Relaxed structures from a DFT study of C on Ge's site next to interstitial O in Ge (Fd-3m)

They can include metastable forms and reference structures, such as a clean host or a free molecule. Learned potentials proposed many of the starting structures, and made any amorphous part.

A periodic cell (CGe255O), relaxed in HSE06:
257
Lattice="-11.372 11.372 11.372 11.372 -11.372 11.372 11.372 11.372 -11.372" pbc="T T T"
Ge 9.933 12.776 -9.931
Ge 8.533 8.535 -8.528
Ge 7.107 7.112 -7.103
Ge 12.791 7.108 -7.107
Ge 9.959 9.96 -7.107
Ge 7.117 12.802 -7.107
Ge 8.495 5.688 -5.65
Ge 14.212 5.686 -5.687
Ge 5.687 8.531 -5.682
Ge 11.373 8.532 -5.688
Ge 8.534 11.377 -5.687
Ge 5.689 14.216 -5.688
Ge 12.791 4.265 -4.263
Ge 4.268 7.112 -4.254
Ge 9.951 7.11 -4.263
Ge 7.112 9.955 -4.266
Ge 4.266 12.795 -4.263
Ge 7.051 4.274 -4.206
Ge 8.516 2.852 -2.836
Ge 5.608 5.7 -2.758
Ge 11.371 5.687 -2.84
Ge 17.055 5.687 -2.847
Ge 2.857 8.451 -2.758
Ge 8.536 8.534 -2.847
Ge 5.691 11.379 -2.847
Ge 2.844 14.214 -2.84
Ge 2.804 2.926 -2.718
Ge 12.793 1.422 -1.419
Ge 7.054 1.479 -1.411
Ge 9.948 4.265 -1.418
Ge 15.634 4.263 -1.427
Ge 7.113 7.117 -1.428
Ge 12.796 7.115 -1.428
Ge 4.274 9.956 -1.428
Ge 9.955 9.955 -1.424
Ge 1.422 12.791 -1.418
Ge 7.112 12.798 -1.425
Ge 4.272 15.639 -1.428
Ge 4.064 4.505 -1.172
Ge 1.662 6.908 -1.172
Ge 8.496 0.034 0.003
Ge 14.212 -0.003 0.004
Ge 11.37 2.839 0.001
Ge 17.053 2.84 -0.003
Ge 5.618 2.93 0.018
Ge 8.523 5.687 -0.001
Ge 14.215 5.688 0.001
Ge 0.087 8.462 0.018
Ge 5.673 8.516 -0.02
Ge 11.375 8.531 -0.001
Ge 2.843 11.366 -0.001
Ge 8.52 11.363 -0.002
Ge 5.688 14.218 -0.001
Ge 2.845 17.058 0.001
O 1.024 3.864 0.082
C 2.979 5.822 0.07
Ge 4.168 7.011 1.239
Ge 7.106 -1.419 1.423
Ge 12.792 -1.424 1.428
Ge 4.261 1.433 1.411
Ge 9.951 1.418 1.428
Ge 15.635 1.419 1.424
Ge 7.112 4.266 1.435
Ge 12.796 4.252 1.42
Ge 18.473 4.265 1.419
Ge 1.861 4.704 1.367
Ge -1.41 7.105 1.411
Ge 9.951 7.103 1.413
Ge 7.09 9.933 1.418
Ge 1.423 9.955 1.435
Ge -1.426 12.794 1.428
Ge 4.259 12.795 1.413
Ge 9.944 12.788 1.423
Ge 1.409 15.639 1.42
Ge -1.425 18.479 1.424
Ge 1.422 21.316 1.419
Ge 2.844 -2.846 2.845
Ge 8.532 -2.841 2.848
Ge 0.016 0.007 2.842
Ge 5.679 0.002 2.835
Ge 17.064 0.004 2.844
Ge 8.533 2.839 2.848
Ge -2.836 2.859 2.842
Ge 2.913 2.939 2.807
Ge 5.644 5.698 2.785
Ge 11.371 5.672 2.83
Ge 0.095 5.756 2.806
Ge 2.854 8.487 2.785
Ge 8.527 8.524 2.83
Ge -0.004 11.376 2.848
Ge 5.681 11.37 2.83
Ge 2.829 14.214 2.83
Ge 14.214 -2.846 2.851
Ge 11.371 -0.009 2.854
Ge 14.214 2.829 2.855
Ge -2.852 14.215 2.854
Ge -0.014 17.057 2.855
Ge 1.436 1.493 4.208
Ge -1.35 4.279 4.208
Ge 7.078 7.111 4.226
Ge 12.796 7.086 4.243
Ge 4.268 9.921 4.226
Ge 9.947 9.942 4.249
Ge 7.098 12.79 4.249
Ge 4.243 15.639 4.243
Ge 7.131 -4.264 4.287
Ge 12.797 -4.27 4.278
Ge 4.267 -1.419 4.262
Ge 9.957 -1.434 4.282
Ge 15.64 -1.421 4.269
Ge 7.108 1.416 4.263
Ge 12.796 1.399 4.287
Ge 4.311 4.28 4.293
Ge 9.953 4.258 4.266
Ge 15.636 4.262 4.265
Ge -4.262 7.11 4.262
Ge 1.437 7.154 4.292
Ge -1.427 9.951 4.263
Ge -4.277 12.8 4.282
Ge 1.415 12.797 4.266
Ge -1.445 15.639 4.287
Ge 2.845 0.037 5.648
Ge -2.806 5.689 5.648
Ge 11.365 8.495 5.648
Ge 5.652 14.208 5.648
Ge 8.565 -5.683 5.724
Ge 14.21 -5.69 5.71
Ge 11.378 -2.86 5.713
Ge 5.691 -2.841 5.69
Ge 8.53 -0.005 5.688
Ge 14.217 -0.034 5.722
Ge 5.71 2.842 5.704
Ge 11.374 2.836 5.692
Ge 0.013 2.856 5.677
Ge 2.852 5.696 5.687
Ge 8.507 5.682 5.661
Ge 14.215 5.683 5.685
Ge -5.684 8.534 5.69
Ge 5.682 8.525 5.677
Ge -0.001 8.553 5.703
Ge -2.849 11.373 5.688
Ge 2.839 11.351 5.661
Ge 8.515 11.359 5.663
Ge -5.703 14.221 5.713
Ge -0.007 14.217 5.692
Ge 12.784 -7.117 7.131
Ge 4.262 -4.26 7.106
Ge 1.424 -1.397 7.084
Ge 7.12 -1.429 7.116
Ge -1.414 1.43 7.098
Ge 4.27 1.423 7.105
Ge 9.955 1.41 7.112
Ge -4.24 4.267 7.084
Ge 1.43 4.273 7.107
Ge 7.121 4.262 7.118
Ge 12.794 4.262 7.109
Ge -7.104 7.105 7.106
Ge -1.42 7.113 7.105
Ge 4.267 7.11 7.113
Ge 9.936 7.1 7.088
Ge 7.101 9.944 7.099
Ge 12.797 9.899 7.051
Ge -4.273 9.963 7.116
Ge 1.419 9.964 7.118
Ge -1.433 12.799 7.113
Ge 4.257 12.779 7.088
Ge 9.932 12.775 7.078
Ge 7.056 15.64 7.052
Ge 10.019 -4.289 7.19
Ge 12.803 -1.478 7.166
Ge -7.132 12.862 7.19
Ge 11.346 11.28 8.437
Ge 8.438 14.189 8.437
Ge 8.547 -2.854 8.541
Ge 2.841 -2.828 8.515
Ge 0.004 0.007 8.523
Ge 5.692 -0.004 8.529
Ge 11.38 -0.013 8.536
Ge -2.836 2.847 8.523
Ge 2.846 2.843 8.528
Ge 8.539 2.836 8.536
Ge -5.671 5.684 8.515
Ge 0 5.69 8.528
Ge 5.685 5.68 8.531
Ge 11.364 5.685 8.521
Ge -2.847 8.536 8.529
Ge 2.837 8.528 8.531
Ge 8.515 8.514 8.52
Ge 14.216 8.526 8.525
Ge -5.698 11.39 8.541
Ge -0.007 11.383 8.536
Ge 5.671 11.359 8.52
Ge 2.841 14.207 8.521
Ge 11.455 -5.725 8.654
Ge 9.823 -7.145 9.844
Ge 4.265 -1.42 9.949
Ge 1.423 1.424 9.95
Ge -1.42 4.266 9.95
Ge -4.263 7.108 9.949
Ge 12.792 7.105 9.945
Ge 9.94 9.931 9.937
Ge 7.087 12.783 9.937
Ge 7.111 -4.268 9.954
Ge 10.008 -1.474 9.961
Ge 7.128 1.401 9.955
Ge 4.269 4.257 9.954
Ge 9.951 4.264 9.954
Ge 1.414 7.112 9.954
Ge 7.101 7.099 9.952
Ge 4.256 9.945 9.952
Ge -7.111 9.954 9.955
Ge -1.442 9.972 9.955
Ge 11.163 -8.738 11.089
Ge 8.528 -5.703 11.366
Ge 5.685 -2.843 11.371
Ge 2.845 0.002 11.373
Ge 8.562 -0.033 11.375
Ge -0.004 2.84 11.373
Ge 5.697 2.831 11.374
Ge 11.368 2.841 11.373
Ge -2.841 5.688 11.373
Ge 2.84 5.683 11.373
Ge 8.526 5.683 11.376
Ge -5.686 8.529 11.371
Ge -0.012 8.541 11.374
Ge 5.68 8.523 11.372
Ge 11.369 8.524 11.369
Ge -8.547 11.372 11.366
Ge 8.521 11.364 11.359
Ge 4.264 -4.257 12.799
Ge 1.423 -1.419 12.795
Ge 7.109 -1.423 12.795
Ge 4.266 1.422 12.798
Ge -4.262 4.267 12.795
Ge 1.418 4.262 12.797
Ge 7.104 4.263 12.8
Ge -7.1 7.107 12.799
Ge -1.421 7.109 12.798
Ge 4.26 7.103 12.798
Ge 7.103 9.946 12.79
Ge 5.683 -5.685 14.217
Ge 8.531 -2.85 14.207
Ge 2.845 -2.83 14.227
Ge 0.002 0.001 14.216
Ge 5.688 0.003 14.22
Ge -2.842 2.845 14.216
Ge 2.844 2.846 14.221
Ge -5.673 5.688 14.227
Ge 0.002 5.688 14.221
Ge 5.683 5.686 14.223
Ge 1.422 1.424 15.643
Ge -1.42 4.265 15.643
Ge 4.265 -1.398 15.659
Ge 4.259 4.268 15.65
Ge 2.846 0.036 17.095
Ge -0.002 2.841 17.063
Ge 1.384 1.293 21.216

A periodic cell (CGe255O), relaxed in r2SCAN:
257
Lattice="-11.3521 11.3521 11.3521 11.3521 -11.3521 11.3521 11.3521 11.3521 -11.3521" pbc="T T T"
Ge 9.92 12.758 -9.911
Ge 8.518 8.521 -8.514
Ge 7.095 7.1 -7.091
Ge 12.769 7.096 -7.095
Ge 9.941 9.942 -7.094
Ge 7.104 12.78 -7.094
Ge 14.187 5.677 -5.677
Ge 5.678 8.516 -5.673
Ge 11.353 8.517 -5.678
Ge 8.519 11.358 -5.677
Ge 5.679 14.192 -5.678
Ge 8.481 5.679 -5.641
Ge 12.769 4.259 -4.255
Ge 9.935 7.098 -4.256
Ge 7.099 9.938 -4.258
Ge 4.259 12.773 -4.256
Ge 7.04 4.267 -4.2
Ge 4.261 7.1 -4.247
Ge 8.502 2.847 -2.831
Ge 5.601 5.691 -2.756
Ge 11.352 5.678 -2.835
Ge 2.853 8.44 -2.756
Ge 8.522 8.52 -2.842
Ge 5.682 11.361 -2.842
Ge 2.839 14.19 -2.835
Ge 2.8 2.919 -2.715
Ge 12.771 1.42 -1.416
Ge 7.044 1.476 -1.41
Ge 9.931 4.258 -1.416
Ge 15.607 4.256 -1.424
Ge 7.102 7.105 -1.426
Ge 12.774 7.103 -1.425
Ge 4.267 9.94 -1.426
Ge 9.938 9.938 -1.422
Ge 1.42 12.77 -1.416
Ge 7.1 12.777 -1.422
Ge 4.265 15.612 -1.425
Ge 4.063 4.494 -1.174
Ge 1.655 6.902 -1.174
Ge 8.482 0.034 0.003
Ge 14.188 -0.002 0.004
Ge 11.351 2.835 0.001
Ge 17.023 2.836 -0.003
Ge 5.611 2.924 0.018
Ge 8.509 5.677 -0.002
Ge 14.191 5.679 0
Ge 0.085 8.45 0.018
Ge 5.668 8.506 -0.02
Ge 11.355 8.517 -0.001
Ge 2.839 11.347 -0.002
Ge 8.507 11.345 -0.002
Ge 5.679 14.194 -0.001
Ge 2.841 17.029 0.001
O 1.03 3.872 0.06
C 2.979 5.818 0.073
Ge 4.169 7.008 1.243
Ge 7.094 -1.416 1.42
Ge 12.77 -1.421 1.425
Ge 4.254 1.431 1.408
Ge 9.934 1.416 1.425
Ge 15.609 1.417 1.421
Ge 12.774 4.245 1.417
Ge 7.101 4.259 1.433
Ge 18.441 4.258 1.417
Ge 1.858 4.696 1.368
Ge -1.407 7.093 1.408
Ge 9.935 7.091 1.411
Ge 1.421 9.939 1.433
Ge 7.08 9.919 1.415
Ge -1.423 12.772 1.425
Ge 4.252 12.773 1.411
Ge 9.929 12.767 1.42
Ge 1.406 15.613 1.417
Ge -1.422 18.447 1.421
Ge 1.419 21.279 1.417
Ge 2.839 -2.84 2.84
Ge 8.518 -2.835 2.843
Ge 14.19 -2.84 2.846
Ge 0.016 0.007 2.839
Ge 5.669 0.002 2.829
Ge 11.352 -0.008 2.849
Ge 17.034 0.005 2.839
Ge 8.519 2.835 2.843
Ge 14.189 2.825 2.85
Ge -2.832 2.855 2.839
Ge 2.905 2.929 2.801
Ge 0.091 5.743 2.801
Ge 5.637 5.688 2.783
Ge 11.352 5.662 2.824
Ge 2.85 8.475 2.783
Ge 8.513 8.51 2.825
Ge -0.004 11.358 2.843
Ge 5.672 11.351 2.825
Ge -2.846 14.191 2.849
Ge 2.824 14.19 2.824
Ge -0.013 17.028 2.85
Ge 1.433 1.489 4.204
Ge -1.35 4.271 4.204
Ge 7.067 7.1 4.221
Ge 12.774 7.075 4.235
Ge 4.261 9.906 4.221
Ge 9.93 9.925 4.242
Ge 7.086 12.768 4.242
Ge 4.236 15.612 4.235
Ge 7.118 -4.255 4.279
Ge 12.775 -4.262 4.271
Ge 4.26 -1.416 4.254
Ge 9.94 -1.43 4.274
Ge 15.613 -1.418 4.261
Ge 7.095 1.415 4.255
Ge 12.774 1.397 4.279
Ge 4.301 4.272 4.283
Ge 9.936 4.252 4.258
Ge 15.609 4.255 4.257
Ge -4.254 7.098 4.254
Ge 1.433 7.14 4.283
Ge -1.424 9.934 4.255
Ge -4.269 12.778 4.274
Ge 1.413 12.775 4.258
Ge -1.441 15.613 4.279
Ge 2.842 0.037 5.64
Ge -2.802 5.68 5.64
Ge 11.346 8.481 5.637
Ge 5.642 14.184 5.637
Ge 8.549 -5.672 5.712
Ge 14.186 -5.68 5.7
Ge 11.358 -2.854 5.702
Ge 5.682 -2.835 5.68
Ge 8.515 -0.004 5.678
Ge 14.193 -0.032 5.711
Ge 5.7 2.838 5.692
Ge 11.355 2.832 5.682
Ge 0.013 2.851 5.668
Ge 2.847 5.686 5.676
Ge 8.494 5.673 5.652
Ge 14.19 5.674 5.675
Ge -5.674 8.52 5.68
Ge 0 8.538 5.692
Ge 5.672 8.511 5.667
Ge 2.834 11.333 5.652
Ge 8.501 11.339 5.652
Ge -2.843 11.354 5.678
Ge -5.693 14.197 5.702
Ge -0.006 14.193 5.682
Ge 12.775 9.882 7.038
Ge 7.043 15.613 7.038
Ge 12.762 -7.104 7.119
Ge 4.255 -4.252 7.093
Ge 1.422 -1.394 7.072
Ge 7.107 -1.426 7.104
Ge -1.411 1.427 7.086
Ge 4.263 1.422 7.093
Ge 9.938 1.409 7.1
Ge -4.233 4.261 7.072
Ge 1.428 4.266 7.094
Ge 7.108 4.256 7.104
Ge 12.772 4.255 7.097
Ge -7.091 7.093 7.093
Ge -1.417 7.102 7.093
Ge 4.26 7.098 7.099
Ge 9.92 7.089 7.076
Ge -4.264 9.946 7.104
Ge 1.417 9.947 7.105
Ge 7.089 9.928 7.086
Ge -1.43 12.777 7.1
Ge 4.25 12.759 7.077
Ge 9.915 12.753 7.065
Ge 10 -4.28 7.176
Ge 12.781 -1.473 7.152
Ge -7.118 12.839 7.176
Ge 11.327 11.261 8.421
Ge 8.422 14.165 8.421
Ge 5.673 -5.674 8.51
Ge 2.837 -2.822 8.501
Ge 8.532 -2.848 8.525
Ge 0.004 0.008 8.508
Ge 5.683 -0.003 8.514
Ge 11.36 -0.012 8.521
Ge -2.831 2.843 8.508
Ge 2.842 2.839 8.513
Ge 8.524 2.832 8.52
Ge -5.661 5.675 8.501
Ge 0.001 5.68 8.513
Ge 5.676 5.671 8.515
Ge 11.345 5.675 8.507
Ge -2.842 8.521 8.514
Ge 2.832 8.514 8.515
Ge 8.501 8.5 8.506
Ge 5.662 11.339 8.506
Ge -5.687 11.37 8.525
Ge -0.006 11.363 8.521
Ge 2.837 14.183 8.507
Ge 11.433 -5.714 8.637
Ge 9.804 -7.132 9.826
Ge 7.098 -4.26 9.937
Ge 9.989 -1.47 9.942
Ge 4.258 -1.416 9.932
Ge 1.421 1.422 9.932
Ge 7.116 1.4 9.937
Ge -1.416 4.26 9.932
Ge 4.262 4.251 9.936
Ge 9.933 4.257 9.936
Ge -4.255 7.097 9.932
Ge 1.412 7.1 9.936
Ge 7.089 7.088 9.935
Ge 12.77 7.094 9.928
Ge -7.098 9.937 9.937
Ge 4.249 9.928 9.935
Ge 9.923 9.914 9.92
Ge -1.439 9.954 9.937
Ge 7.076 12.762 9.92
Ge 11.145 -8.721 11.068
Ge 8.513 -5.693 11.346
Ge 11.35 8.51 11.349
Ge 8.51 11.348 11.34
Ge -8.531 11.352 11.346
Ge 5.676 -2.837 11.351
Ge 2.84 0.003 11.353
Ge 8.547 -0.031 11.355
Ge -0.002 2.836 11.352
Ge 5.688 2.827 11.354
Ge 11.348 2.837 11.353
Ge -2.835 5.679 11.353
Ge 2.836 5.674 11.353
Ge 8.512 5.674 11.356
Ge -5.676 8.514 11.351
Ge -0.012 8.526 11.354
Ge 5.671 8.51 11.352
Ge 4.257 -4.249 12.776
Ge 1.421 -1.416 12.772
Ge 7.097 -1.42 12.772
Ge 4.258 1.42 12.775
Ge -4.254 4.26 12.772
Ge 1.417 4.256 12.775
Ge 7.092 4.257 12.777
Ge -7.087 7.096 12.776
Ge -1.418 7.097 12.775
Ge 4.254 7.093 12.776
Ge 7.092 9.931 12.767
Ge 5.673 -5.674 14.192
Ge 2.84 -2.825 14.202
Ge 8.516 -2.845 14.182
Ge 0.002 0.002 14.191
Ge 5.679 0.004 14.195
Ge -2.837 2.841 14.191
Ge 2.84 2.842 14.196
Ge -5.663 5.679 14.202
Ge 0.003 5.678 14.196
Ge 5.673 5.676 14.198
Ge 4.259 -1.395 15.631
Ge 1.42 1.422 15.615
Ge -1.417 4.259 15.615
Ge 4.252 4.262 15.623
Ge -0.002 2.837 17.033
Ge 2.841 0.036 17.064
Ge 2.839 -2.841 19.862
Ge 1.382 1.291 21.178
